Relaxed structures from a DFT study of Ru substituting for Ti at the (011) twin boundary in C54 TiSi2

They can include metastable forms and reference structures, such as a clean host or a free molecule. Learned potentials proposed many of the starting structures, and made any amorphous part.

A periodic cell (RuSi64Ti31), relaxed in r2SCAN:
96
Lattice="9.5577 0 0 4.7789 8.228 8.5215 4.7789 -8.228 8.5215" pbc="T T T"
Si 3.583 -0.726 2.13
Si 8.361 -0.717 2.129
Si 5.974 0.715 2.132
Si 10.75 0.715 2.129
Ti 3.582 2.055 2.129
Ti 8.361 2.054 2.129
Ti 7.167 -4.098 4.267
Si 4.771 -2.774 4.265
Si 9.551 -2.796 4.264
Si 7.16 -1.327 4.265
Si 11.944 -1.336 4.258
Ti 4.774 0.007 4.263
Ti 9.552 -0.003 4.261
Si 7.163 1.34 4.266
Si 11.937 1.331 4.258
Si 4.784 2.785 4.26
Si 9.558 2.777 4.266
Ti 2.391 4.113 4.262
Si 8.357 -4.844 6.385
Si 13.135 -4.837 6.389
Si 5.965 -3.385 6.396
Si 10.748 -3.393 6.387
Ti 8.352 -2.061 6.388
Ti 13.131 -2.057 6.392
Si 5.969 -0.722 6.394
Si 10.743 -0.728 6.384
Si 8.354 0.722 6.391
Si 13.133 0.731 6.396
Ti 10.757 2.048 6.403
Ti 5.964 2.061 6.402
Si 3.588 3.384 6.394
Si 8.367 3.392 6.39
Si 5.979 4.842 6.386
Si 10.754 4.835 6.395
Ti 3.591 6.167 6.391
Ti 7.17 -8.221 8.52
Si 4.78 -6.889 8.514
Si 9.563 -6.898 8.521
Si 11.942 -5.45 8.515
Si 7.161 -5.443 8.522
Ti 9.554 -4.114 8.52
Ti 14.331 -4.105 8.52
Si 7.167 -2.778 8.523
Si 11.94 -2.788 8.517
Si 9.55 -1.339 8.516
Si 14.33 -1.317 8.516
Ti 7.149 0.017 8.534
Ti 11.945 -0.013 8.514
Si 9.558 1.342 8.519
Si 7.164 2.773 8.519
Ti 4.777 4.13 8.515
Ti 9.573 4.101 8.535
Si 11.95 5.432 8.515
Si 7.172 5.453 8.515
Si 4.782 6.901 8.517
Si 9.556 6.893 8.524
Ti 11.95 8.225 8.521
Si 14.332 1.301 8.555
Si 11.947 2.813 8.555
Si 10.753 -4.829 10.65
Ti 10.755 -2.051 10.647
Si 10.725 0.697 10.626
Si 5.998 3.417 10.625
Ti 15.525 6.161 10.646
Si 15.527 -4.83 10.652
Si 8.362 -3.388 10.652
Si 13.141 -3.399 10.652
Ti 15.526 -2.052 10.654
Si 8.361 -0.735 10.651
Si 13.141 -0.738 10.651
Si 5.999 0.697 10.678
Ti 8.361 2.056 10.65
Ru 13.14 2.053 10.65
Si 10.724 3.417 10.677
Si 8.362 4.849 10.653
Si 13.14 4.855 10.652
Ti 10.755 6.161 10.655
Si 11.948 1.302 12.748
Si 14.332 2.811 12.748
Ti 11.949 -4.105 12.782
Si 9.556 -2.778 12.778
Si 14.339 -2.787 12.784
Si 7.172 -1.339 12.787
Si 11.95 -1.316 12.786
Ti 9.573 0.017 12.769
Ti 14.335 -0.011 12.789
Si 16.723 1.343 12.782
Si 9.558 2.772 12.783
Ti 16.707 4.101 12.768
Ti 13.149 -2.058 14.909
Si 10.755 -0.721 14.908
Si 15.538 -0.73 14.917
Si 8.367 0.723 14.912
Si 13.147 0.73 14.909
Ti 15.522 2.047 14.898
Ti 10.758 2.063 14.899

A periodic cell (RuSi128Ti63), relaxed in r2SCAN with the first 40 atoms held:
192
Lattice="9.5577 5.9227 0 -9.5577 5.9227 0 0 0 23.9105" pbc="T T T"
Ti -0.637 1.711 0
Ti -4.143 4.672 0
Ti 0.637 4.673 0
Ti 5.416 4.672 0
Ti -5.416 7.634 0
Ti -0.637 7.634 0
Ti 4.142 7.634 0
Ti 0.637 10.595 0
Si -3 2.649 1.154
Si 1.779 2.649 1.154
Si -6.558 5.611 1.154
Si -1.779 5.611 1.154
Si 3 5.611 1.154
Si 7.779 5.611 1.154
Si -3 8.572 1.154
Si 1.779 8.572 1.154
Si 0.604 0.649 1.992
Si -5.383 3.61 1.992
Si -0.604 3.61 1.992
Si 4.175 3.611 1.992
Si -4.175 6.572 1.992
Si 0.604 6.572 1.992
Si 5.383 6.572 1.992
Si -0.604 9.533 1.992
Si 0.604 0.649 21.918
Si -5.383 3.61 21.918
Si -0.604 3.61 21.918
Si 4.175 3.611 21.918
Si -4.175 6.572 21.918
Si 0.604 6.572 21.918
Si 5.383 6.572 21.918
Si -0.604 9.533 21.918
Si -3 2.649 22.756
Si 1.779 2.649 22.756
Si -6.558 5.611 22.756
Si -1.779 5.611 22.756
Si 3 5.611 22.756
Si 7.779 5.611 22.756
Si -3 8.572 22.756
Si 1.779 8.572 22.756
Ti -1.78 1.574 3.03
Ti -2.999 4.534 3.029
Ti 1.778 4.535 3.03
Ti 6.559 4.535 3.029
Ti -6.558 7.498 3.031
Ti -1.78 7.496 3.029
Ti 3 7.498 3.032
Ti 1.778 10.457 3.03
Si 0.588 2.506 3.985
Si -5.368 5.466 3.978
Si -0.589 5.467 3.982
Si 4.19 5.466 3.98
Si -4.19 8.431 3.983
Si 0.587 8.428 3.983
Si 5.366 8.43 3.983
Si -0.59 11.391 3.981
Si -1.791 3.517 5.024
Si 2.99 3.521 5.026
Si -7.771 6.478 5.024
Si -2.993 6.477 5.021
Si 1.787 6.483 5.028
Si 6.565 6.48 5.024
Si -1.787 9.441 5.024
Si 2.991 9.443 5.027
Ti -0.597 1.481 5.987
Ti -4.187 4.44 5.984
Ti 0.595 4.443 5.987
Ti 5.373 4.444 5.985
Ti -5.377 7.399 5.981
Ti -0.599 7.399 5.986
Ti 4.18 7.4 5.982
Ti 0.596 10.361 5.98
Si -2.994 2.404 6.941
Si 1.787 2.397 6.938
Si -6.571 5.355 6.938
Si -1.793 5.359 6.93
Si 2.99 5.36 6.942
Si 7.765 5.361 6.931
Si -2.994 8.325 6.924
Si 1.788 8.314 6.936
Si 0.595 0.45 7.979
Si -5.374 3.412 7.986
Si -0.59 3.41 7.977
Si 4.188 3.414 7.978
Si -4.188 6.374 7.974
Si 0.585 6.386 7.998
Si 5.362 6.374 7.988
Si -0.593 9.337 7.979
Ti -1.779 1.385 8.934
Ti 1.774 4.337 8.936
Ti 6.562 4.334 8.925
Ti -2.993 4.351 8.938
Ti -6.554 7.304 8.933
Ti -1.777 7.298 8.908
Ti 1.772 10.263 8.942
Ti 2.98 7.31 8.959
Si 0.607 2.294 9.965
Si -5.375 5.272 9.96
Si -0.603 5.285 9.993
Si 4.181 5.261 9.96
Si -4.165 8.232 9.967
Si 0.599 8.189 9.957
Si 5.383 8.234 9.97
Si -0.603 11.184 9.961
Si -1.774 3.266 10.809
Si 3.005 3.26 10.804
Si -7.774 6.226 10.804
Si -2.997 6.234 10.796
Si 1.805 6.19 10.812
Si 6.557 6.225 10.803
Si -1.775 9.2 10.819
Si 3.011 9.203 10.809
Ti -0.63 1.24 11.957
Ti -4.128 4.222 11.955
Ti 0.645 4.161 11.956
Ti 5.431 4.191 11.956
Ti -5.393 7.171 11.957
Ru -0.613 7.226 11.956
Ti 4.142 7.165 11.957
Ti 0.62 10.135 11.955
Si -1.773 3.268 13.102
Si 3.005 3.261 13.108
Si -7.775 6.224 13.108
Si -2.997 6.233 13.115
Si 1.807 6.188 13.1
Si 6.555 6.225 13.109
Si -1.775 9.2 13.092
Si 3.012 9.203 13.103
Si 0.606 2.294 13.947
Si -0.603 5.286 13.918
Si -4.164 8.233 13.945
Si 5.384 8.234 13.941
Si -0.605 11.185 13.949
Si -5.375 5.273 13.951
Si 4.18 5.262 13.95
Si 0.6 8.189 13.954
Ti -1.779 1.387 14.976
Ti 1.774 4.336 14.977
Ti 6.561 4.333 14.986
Ti -2.994 4.352 14.974
Ti -6.554 7.306 14.977
Ti -1.778 7.299 15.002
Ti 2.98 7.311 14.951
Ti 1.771 10.262 14.971
Si 0.594 0.448 15.933
Si -5.373 3.412 15.924
Si -0.59 3.409 15.933
Si 4.188 3.413 15.933
Si -4.188 6.374 15.938
Si 0.585 6.386 15.914
Si 5.363 6.374 15.924
Si -0.595 9.336 15.932
Si -2.994 2.405 16.969
Si 1.786 2.398 16.972
Si -6.571 5.354 16.974
Si -1.793 5.358 16.982
Si 2.991 5.36 16.971
Si 7.764 5.36 16.98
Si -2.995 8.324 16.986
Si 1.788 8.316 16.974
Ti -0.597 1.479 17.925
Ti -4.187 4.442 17.926
Ti 0.596 4.445 17.921
Ti 5.373 4.446 17.924
Ti -5.377 7.397 17.932
Ti -0.599 7.398 17.926
Ti 4.18 7.398 17.931
Ti 0.595 10.363 17.929
Si -1.79 3.516 18.887
Si 2.991 3.521 18.884
Si -7.771 6.48 18.886
Si -2.993 6.478 18.889
Si 1.787 6.484 18.881
Si 6.565 6.481 18.886
Si -1.787 9.44 18.887
Si 2.991 9.443 18.885
Si 0.589 2.506 19.925
Si -5.368 5.466 19.931
Si -0.588 5.467 19.927
Si 4.19 5.467 19.928
Si -4.19 8.432 19.928
Si 0.587 8.428 19.928
Si 5.367 8.431 19.928
Si -0.589 11.391 19.929
Ti -1.779 1.574 20.88
Ti -2.999 4.534 20.883
Ti 1.779 4.534 20.881
Ti 6.558 4.534 20.883
Ti -6.558 7.499 20.878
Ti -1.779 7.496 20.881
Ti 3 7.498 20.878
Ti 1.778 10.457 20.882

A periodic cell (RuSi128Ti63), relaxed in r2SCAN with the first 40 atoms held:
192
Lattice="9.5577 5.9227 0 -9.5577 5.9227 0 0 0 23.9105" pbc="T T T"
Ti -0.637 1.711 0
Ti -4.143 4.672 0
Ti 0.637 4.673 0
Ti 5.416 4.672 0
Ti -5.416 7.634 0
Ti -0.637 7.634 0
Ti 4.142 7.634 0
Ti 0.637 10.595 0
Si -3 2.649 1.154
Si 1.779 2.649 1.154
Si -6.558 5.611 1.154
Si -1.779 5.611 1.154
Si 3 5.611 1.154
Si 7.779 5.611 1.154
Si -3 8.572 1.154
Si 1.779 8.572 1.154
Si 0.604 0.649 1.992
Si -5.383 3.61 1.992
Si -0.604 3.61 1.992
Si 4.175 3.611 1.992
Si -4.175 6.572 1.992
Si 0.604 6.572 1.992
Si 5.383 6.572 1.992
Si -0.604 9.533 1.992
Si 0.604 0.649 21.918
Si -5.383 3.61 21.918
Si -0.604 3.61 21.918
Si 4.175 3.611 21.918
Si -4.175 6.572 21.918
Si 0.604 6.572 21.918
Si 5.383 6.572 21.918
Si -0.604 9.533 21.918
Si -3 2.649 22.756
Si 1.779 2.649 22.756
Si -6.558 5.611 22.756
Si -1.779 5.611 22.756
Si 3 5.611 22.756
Si 7.779 5.611 22.756
Si -3 8.572 22.756
Si 1.779 8.572 22.756
Ti -1.778 1.573 3.029
Ti -2.998 4.538 3.032
Ti 1.779 4.533 3.03
Ti 6.556 4.534 3.032
Ti -6.559 7.495 3.032
Ti -1.777 7.497 3.031
Ti 3 7.5 3.029
Ti 1.777 10.456 3.03
Si 0.587 2.5 3.983
Si -5.368 5.469 3.984
Si -0.586 5.467 3.984
Si 4.192 5.473 3.972
Si -4.191 8.426 3.973
Si 0.592 8.426 3.987
Si 5.367 8.427 3.977
Si -0.589 11.384 3.981
Si -1.777 3.519 5.023
Si 2.998 3.517 5.017
Si -7.775 6.479 5.031
Si -2.989 6.472 5.018
Si 1.794 6.481 5.023
Si 6.568 6.482 5.031
Si 2.991 9.437 5.03
Si -1.789 9.455 5.034
Ti -0.601 1.471 5.989
Ti -4.18 4.436 5.984
Ti 0.604 4.439 5.979
Ti 5.38 4.434 5.963
Ti -5.365 7.402 5.982
Ti -0.598 7.398 5.987
Ti 4.194 7.391 5.981
Ti 0.58 10.358 6.002
Si -2.982 2.386 6.924
Si 1.796 2.397 6.926
Si 7.768 5.308 6.936
Si -6.563 5.356 6.933
Si -1.782 5.351 6.934
Si 3.002 5.364 6.934
Si -2.991 8.295 6.907
Si 1.797 8.309 6.929
Si 4.187 3.408 7.95
Si 0.599 0.449 7.962
Si -5.368 3.409 7.979
Si -0.578 3.408 7.967
Si -4.183 6.379 7.998
Si 0.593 6.358 7.978
Si 5.363 6.385 8.025
Si -0.548 9.286 7.973
Ti -1.774 1.394 8.931
Ti -2.992 4.336 8.924
Ti 1.799 4.34 8.928
Ru 6.526 4.363 8.938
Ti -6.537 7.321 8.928
Ti -1.778 7.294 8.924
Ti 3.016 7.285 8.929
Ti 1.772 10.265 8.929
Si -4.17 8.225 9.926
Si 5.391 8.209 9.945
Si 0.605 2.313 9.961
Si -5.38 5.263 9.959
Si -0.595 5.265 9.961
Si 4.143 5.262 9.994
Si 0.612 8.227 9.976
Si -0.553 11.233 9.96
Si 3.001 3.249 10.804
Si -1.773 3.277 10.803
Si -7.762 6.239 10.806
Si -2.991 6.222 10.797
Si 1.782 6.228 10.806
Si 6.563 6.21 10.783
Si -1.766 9.243 10.774
Si 3.002 9.185 10.799
Ti -0.644 1.237 11.945
Ti -4.139 4.197 11.949
Ti -0.648 7.166 11.946
Ti 0.612 10.127 11.933
Ti 0.64 4.209 11.955
Ti 5.411 4.192 11.979
Ti -5.404 7.171 11.953
Ti 4.151 7.156 11.952
Si -1.769 3.267 13.108
Si 3.004 3.267 13.11
Si -7.79 6.224 13.109
Si -3.003 6.229 13.101
Si 1.778 6.228 13.11
Si 6.552 6.219 13.11
Si -1.782 9.209 13.085
Si 2.997 9.187 13.103
Si 0.602 2.302 13.947
Si -5.386 5.266 13.939
Si -0.607 5.27 13.942
Si 0.602 8.225 13.942
Si 5.38 8.226 13.945
Si 4.17 5.265 13.955
Si -4.178 8.225 13.952
Si -0.603 11.185 13.952
Ti -1.779 1.38 14.976
Ti -3.002 4.339 14.974
Ti 1.776 4.34 14.981
Ti 6.555 4.338 14.975
Ti -6.559 7.301 14.975
Ti -1.782 7.308 14.972
Ti 2.998 7.306 14.977
Ti 1.775 10.261 14.98
Si 0.589 0.448 15.933
Si -5.369 3.406 15.932
Si -0.592 3.407 15.934
Si 4.186 3.406 15.936
Si -4.192 6.366 15.933
Si 0.586 6.371 15.932
Si 5.369 6.369 15.932
Si -0.593 9.333 15.929
Si -2.992 2.396 16.974
Si 1.788 2.396 16.976
Si -6.567 5.356 16.976
Si -1.79 5.356 16.974
Si 2.989 5.359 16.976
Si 7.766 5.356 16.977
Si -2.992 8.319 16.974
Si 1.787 8.319 16.976
Ti -0.597 1.474 17.931
Ti -4.185 4.439 17.928
Ti 0.595 4.441 17.926
Ti 5.373 4.439 17.929
Ti -5.374 7.396 17.932
Ti -0.597 7.397 17.931
Ti 4.183 7.397 17.932
Ti 0.595 10.363 17.926
Si -1.788 3.519 18.885
Si 2.991 3.517 18.886
Si -7.77 6.479 18.884
Si -2.992 6.48 18.884
Si 1.788 6.48 18.885
Si 6.565 6.481 18.884
Si -1.789 9.441 18.885
Si 2.991 9.44 18.886
Si 0.589 2.505 19.928
Si -5.367 5.467 19.929
Si -0.589 5.466 19.928
Si 4.189 5.467 19.93
Si -4.19 8.429 19.929
Si 0.589 8.428 19.928
Si 5.367 8.43 19.929
Si -0.589 11.388 19.928
Ti -1.778 1.574 20.88
Ti -3 4.534 20.883
Ti 1.779 4.533 20.884
Ti 6.558 4.533 20.883
Ti -6.558 7.497 20.881
Ti -1.778 7.497 20.881
Ti 3 7.497 20.881
Ti 1.779 10.455 20.883

A slab (RuSi128Ti63), relaxed in r2SCAN with the first 40 atoms held:
192
Lattice="9.5577 5.9227 0 -9.5577 5.9227 0 0 0 36.36" pbc="T T F"
Si 0.636 0.672 14.702
Si -5.349 3.63 14.705
Si -0.57 3.63 14.705
Si 4.209 3.63 14.705
Si -4.143 6.595 14.702
Si 0.636 6.595 14.702
Si 5.415 6.595 14.702
Si -0.57 9.553 14.705
Si -2.964 2.669 15.547
Si 1.815 2.669 15.547
Si -6.527 5.633 15.548
Si -1.748 5.633 15.548
Si 3.031 5.633 15.548
Si 7.81 5.633 15.548
Si -2.964 8.592 15.547
Si 1.815 8.592 15.547
Ti -0.604 1.732 16.701
Ti -4.108 4.691 16.7
Ti 0.671 4.692 16.7
Ti 5.45 4.691 16.7
Ti -5.383 7.656 16.701
Ti -0.604 7.655 16.701
Ti 4.175 7.655 16.701
Ti 0.671 10.614 16.7
Si -2.963 2.673 17.856
Si 1.816 2.673 17.856
Si -6.526 5.635 17.856
Si -1.747 5.635 17.856
Si 3.032 5.635 17.856
Si 7.811 5.635 17.856
Si -2.963 8.596 17.856
Si 1.816 8.596 17.856
Si 0.637 0.671 18.694
Si -5.348 3.632 18.695
Si -0.569 3.632 18.695
Si 4.21 3.632 18.695
Si -4.142 6.594 18.694
Si 0.637 6.594 18.694
Si 5.416 6.594 18.694
Si -0.569 9.555 18.695
Si -0.32 3.142 6.472
Si -5.226 3.274 6.46
Si -0.143 8.967 6.523
Si 4.235 5.173 6.874
Si -0.69 5.377 6.903
Si -5.366 5.53 6.942
Si -0.616 11.244 6.897
Si -4.279 7.907 6.969
Ti -2.976 4.299 7.717
Ti 6.606 4.276 7.696
Ti 1.859 10.236 7.73
Ti -1.758 1.388 7.798
Ti 1.796 4.33 7.769
Ti 3.031 7.304 7.771
Ti -1.818 7.353 7.79
Ru -6.377 7.284 8.164
Si 4.19 3.499 8.62
Si 0.733 0.476 8.659
Si 5.42 6.339 8.679
Si 0.658 6.366 8.721
Si -5.342 3.394 8.818
Si -0.571 3.397 8.801
Si -4.054 6.321 8.829
Si -0.547 9.317 8.811
Si -2.976 2.436 9.699
Si -1.732 5.363 9.708
Si 7.832 5.357 9.7
Si 1.811 8.364 9.699
Si 1.796 2.434 9.792
Si -6.521 5.343 9.78
Si 3.015 5.366 9.751
Si -2.95 8.393 9.773
Ti -0.555 1.477 10.67
Ti -4.142 4.465 10.741
Ti 0.637 4.481 10.712
Ti 5.405 4.468 10.707
Ti -0.571 7.404 10.709
Ti 4.213 7.402 10.687
Ti 0.648 10.393 10.721
Ti -5.339 7.408 10.763
Si -1.756 3.521 11.672
Si 3.028 3.535 11.693
Si -7.738 6.509 11.677
Si -2.939 6.492 11.692
Si 1.826 6.504 11.674
Si 6.611 6.495 11.653
Si 3.016 9.425 11.694
Si -1.751 9.461 11.688
Si 0.611 2.521 12.714
Si -5.338 5.465 12.748
Si -0.556 5.472 12.726
Si 4.227 5.49 12.714
Si 0.619 8.438 12.719
Si 5.399 8.431 12.717
Si -4.146 8.451 12.733
Si -0.557 11.41 12.712
Ti -1.752 1.594 13.663
Ti -2.965 4.549 13.672
Ti 1.811 4.552 13.674
Ti 6.593 4.557 13.674
Ti -6.525 7.515 13.674
Ti -1.741 7.515 13.676
Ti 3.029 7.516 13.67
Ti 1.809 10.476 13.669
Ti -1.744 1.595 19.729
Ti -2.967 4.557 19.727
Ti 1.812 4.557 19.727
Ti 6.591 4.557 19.728
Ti -6.523 7.518 19.73
Ti -1.744 7.518 19.729
Ti 3.034 7.518 19.729
Ti 1.812 10.479 19.727
Si 0.624 2.529 20.684
Si -5.335 5.488 20.682
Si -0.555 5.488 20.682
Si 4.223 5.489 20.682
Si -4.155 8.452 20.683
Si 0.623 8.452 20.684
Si 5.402 8.453 20.684
Si -0.556 11.41 20.682
Si -1.756 3.541 21.725
Si 3.023 3.541 21.725
Si -7.737 6.497 21.722
Si -2.958 6.497 21.721
Si 1.821 6.497 21.721
Si 6.6 6.497 21.721
Si -1.757 9.464 21.724
Si 3.023 9.464 21.725
Ti -0.562 1.498 22.678
Ti -4.153 4.461 22.681
Ti 0.626 4.46 22.681
Ti 5.405 4.461 22.681
Ti -5.341 7.421 22.678
Ti -0.562 7.421 22.679
Ti 4.216 7.421 22.678
Ti 0.626 10.383 22.681
Si -2.954 2.423 23.635
Si 1.825 2.423 23.635
Si -6.539 5.383 23.64
Si -1.76 5.383 23.639
Si 3.019 5.382 23.639
Si 7.797 5.383 23.64
Si -2.954 8.346 23.635
Si 1.825 8.345 23.635
Si 0.633 0.457 24.668
Si -5.336 3.438 24.684
Si -0.557 3.438 24.684
Si 4.222 3.438 24.684
Si -4.146 6.38 24.667
Si 0.633 6.38 24.668
Si 5.412 6.38 24.668
Si -0.557 9.361 24.684
Ti -1.743 1.41 25.631
Ti -6.522 7.333 25.631
Ti -1.743 7.333 25.631
Ti 3.036 7.333 25.631
Ti -2.956 4.34 25.655
Ti 1.823 4.34 25.654
Ti 6.602 4.34 25.655
Ti 1.823 10.263 25.655
Si 0.664 2.295 26.634
Si -5.356 5.306 26.633
Si -0.577 5.306 26.632
Si 4.202 5.306 26.633
Si -4.115 8.218 26.633
Si 0.664 8.218 26.634
Si 5.443 8.218 26.634
Si -0.577 11.228 26.633
Si -7.724 6.26 27.54
Si -2.945 6.26 27.54
Si 1.834 6.26 27.54
Si 6.613 6.26 27.54
Si -1.722 3.276 27.624
Si 3.057 3.276 27.624
Si -1.722 9.199 27.624
Si 3.057 9.199 27.624
Ti -0.565 1.226 28.611
Ti -4.159 4.275 28.558
Ti 0.62 4.275 28.557
Ti 5.399 4.275 28.557
Ti -5.344 7.149 28.611
Ti -0.565 7.149 28.611
Ti 4.214 7.149 28.611
Ti 0.62 10.198 28.557
Si -3.042 2.279 29.452
Si 1.737 2.278 29.452
Si -3.042 8.201 29.452
Si 1.737 8.201 29.452
Si -7.385 5.94 29.86
Si -2.606 5.94 29.86
Si 2.172 5.94 29.86
Si 6.951 5.941 29.86

A slab (RuSi128Ti63), relaxed in r2SCAN with the first 40 atoms held:
192
Lattice="9.5577 5.9227 0 -9.5577 5.9227 0 0 0 36.36" pbc="T T F"
Si 0.636 0.672 14.702
Si -5.349 3.63 14.705
Si -0.57 3.63 14.705
Si 4.209 3.63 14.705
Si -4.143 6.595 14.702
Si 0.636 6.595 14.702
Si 5.415 6.595 14.702
Si -0.57 9.553 14.705
Si -2.964 2.669 15.547
Si 1.815 2.669 15.547
Si -6.527 5.633 15.548
Si -1.748 5.633 15.548
Si 3.031 5.633 15.548
Si 7.81 5.633 15.548
Si -2.964 8.592 15.547
Si 1.815 8.592 15.547
Ti -0.604 1.732 16.701
Ti -4.108 4.691 16.7
Ti 0.671 4.692 16.7
Ti 5.45 4.691 16.7
Ti -5.383 7.656 16.701
Ti -0.604 7.655 16.701
Ti 4.175 7.655 16.701
Ti 0.671 10.614 16.7
Si -2.963 2.673 17.856
Si 1.816 2.673 17.856
Si -6.526 5.635 17.856
Si -1.747 5.635 17.856
Si 3.032 5.635 17.856
Si 7.811 5.635 17.856
Si -2.963 8.596 17.856
Si 1.816 8.596 17.856
Si 0.637 0.671 18.694
Si -5.348 3.632 18.695
Si -0.569 3.632 18.695
Si 4.21 3.632 18.695
Si -4.142 6.594 18.694
Si 0.637 6.594 18.694
Si 5.416 6.594 18.694
Si -0.569 9.555 18.695
Si 0.342 8.463 6.725
Si 0.428 2.416 6.797
Si 5.308 8.164 6.849
Si -0.534 4.965 6.891
Si -5.348 5.159 6.908
Si -0.816 10.807 6.937
Si 4.331 5.017 6.967
Si -4.117 8.263 6.968
Ti -1.815 1.348 7.706
Ti -1.775 7.281 7.707
Ti 3.006 7.294 7.726
Ti -6.564 7.366 7.725
Ti -2.97 4.328 7.753
Ti 1.839 4.315 7.81
Ti 1.796 10.263 7.79
Ru 6.522 4.356 8.058
Si 0.579 0.473 8.59
Si -4.162 6.394 8.624
Si 0.607 6.384 8.614
Si 5.405 6.441 8.64
Si -5.369 3.42 8.66
Si -0.601 3.391 8.756
Si 4.167 3.4 8.806
Si -0.598 9.256 8.82
Si -2.956 2.421 9.732
Si 1.79 2.406 9.739
Si -6.539 5.435 9.721
Si -1.77 5.391 9.724
Si -2.959 8.338 9.744
Si 1.813 8.334 9.727
Si 3.029 5.424 9.759
Si 7.83 5.371 9.807
Ti -0.565 1.487 10.707
Ti -4.156 4.46 10.695
Ti 0.637 4.466 10.715
Ti -5.326 7.428 10.718
Ti -0.567 7.384 10.71
Ti 4.215 7.423 10.718
Ti 0.627 10.391 10.705
Ti 5.408 4.448 10.762
Si -1.762 3.517 11.683
Si 3.004 3.518 11.687
Si -7.732 6.495 11.677
Si -2.954 6.468 11.689
Si 1.823 6.502 11.68
Si 6.592 6.498 11.687
Si -1.754 9.44 11.684
Si 3.007 9.449 11.668
Si 0.622 2.517 12.717
Si -5.339 5.48 12.711
Si -0.557 5.475 12.716
Si 4.212 5.48 12.736
Si -4.154 8.435 12.735
Si 0.622 8.444 12.71
Si 5.397 8.452 12.716
Si -0.55 11.397 12.724
Ti -1.743 1.589 13.671
Ti -2.966 4.553 13.669
Ti 1.809 4.553 13.672
Ti 6.59 4.553 13.674
Ti -6.525 7.512 13.674
Ti -1.743 7.512 13.67
Ti 3.033 7.518 13.67
Ti 1.814 10.477 13.667
Ti -1.744 1.596 19.73
Ti -2.966 4.557 19.728
Ti 1.812 4.557 19.727
Ti 6.591 4.557 19.728
Ti -6.523 7.518 19.73
Ti -1.744 7.518 19.73
Ti 3.034 7.519 19.73
Ti 1.812 10.479 19.727
Si 0.624 2.53 20.684
Si -5.334 5.488 20.681
Si -0.555 5.488 20.682
Si 4.223 5.488 20.681
Si -4.155 8.453 20.684
Si 0.624 8.452 20.683
Si 5.402 8.453 20.684
Si -0.556 11.411 20.682
Si -1.756 3.542 21.725
Si 3.023 3.542 21.725
Si -7.737 6.497 21.721
Si -2.958 6.497 21.721
Si 1.821 6.497 21.722
Si 6.599 6.497 21.721
Si -1.756 9.464 21.725
Si 3.023 9.464 21.725
Ti -0.563 1.499 22.678
Ti -4.153 4.461 22.681
Ti 0.626 4.461 22.681
Ti 5.405 4.461 22.681
Ti -5.341 7.421 22.678
Ti -0.562 7.421 22.678
Ti 4.216 7.421 22.678
Ti 0.626 10.383 22.681
Si -2.954 2.423 23.635
Si 1.825 2.423 23.635
Si -6.539 5.383 23.639
Si -1.76 5.383 23.64
Si 3.019 5.383 23.639
Si 7.798 5.383 23.64
Si -2.954 8.346 23.635
Si 1.825 8.345 23.635
Si 0.633 0.457 24.668
Si -5.336 3.438 24.685
Si -0.557 3.438 24.685
Si 4.222 3.438 24.685
Si -4.146 6.38 24.668
Si 0.633 6.38 24.668
Si 5.412 6.38 24.668
Si -0.557 9.361 24.685
Ti -1.743 1.41 25.631
Ti -6.522 7.333 25.631
Ti -1.743 7.333 25.631
Ti 3.036 7.333 25.631
Ti -2.956 4.34 25.655
Ti 1.823 4.34 25.655
Ti 6.602 4.34 25.655
Ti 1.823 10.263 25.655
Si 0.664 2.295 26.634
Si -5.356 5.306 26.633
Si -0.577 5.306 26.633
Si 4.202 5.306 26.633
Si -4.115 8.218 26.634
Si 0.664 8.218 26.634
Si 5.443 8.218 26.633
Si -0.577 11.228 26.633
Si -7.723 6.26 27.541
Si -2.945 6.26 27.541
Si 1.834 6.26 27.54
Si 6.613 6.26 27.541
Si -1.722 3.276 27.624
Si 3.057 3.276 27.624
Si -1.722 9.198 27.625
Si 3.057 9.199 27.624
Ti -0.564 1.226 28.612
Ti -4.158 4.275 28.557
Ti 0.62 4.275 28.558
Ti 5.399 4.275 28.557
Ti -5.343 7.149 28.612
Ti -0.564 7.149 28.612
Ti 4.215 7.149 28.612
Ti 0.62 10.198 28.558
Si -3.042 2.279 29.453
Si 1.737 2.279 29.453
Si -3.042 8.201 29.453
Si 1.737 8.201 29.453
Si -7.385 5.94 29.86
Si -2.606 5.94 29.86
Si 2.173 5.94 29.86
Si 6.952 5.94 29.86
